Relaxed structures from a DFT study of O3 adsorbed on a free sheet of graphene

They can include metastable forms and reference structures, such as a clean host or a free molecule. Learned potentials proposed many of the starting structures, and made any amorphous part.

A slab (C50O3), relaxed in r2SCAN+rVV10 with the first atom held:
53
Lattice="12.2736 0 0 -6.1368 10.6293 0 0 0 17" pbc="T T F"
C 0 0 5.001
C 2.454 -0.001 5.007
C 4.909 -0.001 5.011
C 7.364 -0.001 5.009
C 9.819 0 5.003
C 0 1.417 4.989
C 2.454 1.417 5.003
C 4.909 1.416 5.01
C 7.364 1.417 5.005
C 9.819 1.417 4.992
C -1.227 2.127 4.978
C 1.227 2.126 4.993
C 3.682 2.125 5.007
C 6.137 2.125 5.008
C 8.591 2.126 4.995
C -1.227 3.542 4.969
C 1.227 3.542 4.988
C 3.682 3.542 5.006
C 6.137 3.542 5.007
C 8.591 3.542 4.99
C -2.455 4.251 4.98
C 0 4.251 4.979
C 2.454 4.25 5
C 4.909 4.251 5.009
C 7.365 4.251 5.001
C -2.455 5.667 4.99
C 0 5.667 4.991
C 2.454 5.668 5.004
C 4.909 5.668 5.009
C 7.364 5.668 5.004
C -3.682 6.376 5.001
C -1.228 6.375 4.995
C 1.227 6.376 5.001
C 3.682 6.377 5.009
C 6.137 6.377 5.009
C -3.682 7.793 5.007
C -1.227 7.793 5.005
C 1.227 7.793 5.008
C 3.682 7.794 5.01
C 6.137 7.794 5.01
C -4.91 8.503 5.009
C -2.455 8.502 5.008
C 0 8.502 5.008
C 2.454 8.503 5.01
C 4.909 8.503 5.009
C -4.91 9.92 5.007
C -2.455 9.919 5.01
C 0 9.919 5.011
C 2.455 9.92 5.008
C 4.909 9.92 5.004
O -0.061 3.334 7.905
O 10.047 3.601 7.889
O -1.225 2.82 8.041

A slab (C50O3), relaxed in r2SCAN+rVV10 with the first atom held:
53
Lattice="12.2736 0 0 -6.1368 10.6293 0 0 0 17" pbc="T T F"
C 0 0 5.001
C 4.908 1.417 4.947
C 2.455 0 4.975
C 4.908 0 4.951
C 7.363 0 4.965
C 9.818 0 4.988
C 0 1.417 4.993
C 2.456 1.417 4.968
C 7.363 1.418 4.961
C 9.818 1.417 4.985
C -1.228 2.126 4.988
C 1.228 2.125 4.98
C 3.682 2.126 4.952
C 6.136 2.126 4.95
C 8.591 2.126 4.973
C -1.228 3.543 4.981
C 1.228 3.542 4.975
C 3.682 3.542 4.958
C 6.136 3.543 4.957
C 8.591 3.543 4.972
C -2.455 4.251 4.976
C 0 4.251 4.977
C 2.455 4.251 4.968
C 4.909 4.25 4.961
C 7.363 4.251 4.966
C -2.455 5.669 4.974
C 0 5.669 4.974
C 2.455 5.668 4.972
C 4.909 5.668 4.972
C 7.364 5.668 4.973
C -3.683 6.377 4.975
C -1.228 6.378 4.973
C 1.227 6.377 4.973
C 3.682 6.377 4.975
C 6.136 6.377 4.977
C -3.682 7.795 4.978
C -1.228 7.795 4.968
C 1.227 7.795 4.972
C 3.682 7.794 4.981
C 6.136 7.794 4.987
C -4.91 8.504 4.987
C -2.455 8.504 4.97
C -0.001 8.503 4.966
C 2.454 8.503 4.977
C 4.909 8.503 4.99
C -4.909 9.921 4.991
C -2.455 9.921 4.962
C -0.001 9.921 4.958
C 2.454 9.921 4.977
C 4.909 9.921 4.996
O 4.258 0.551 7.84
O 5.198 2.521 7.854
O 5.196 1.31 8.27
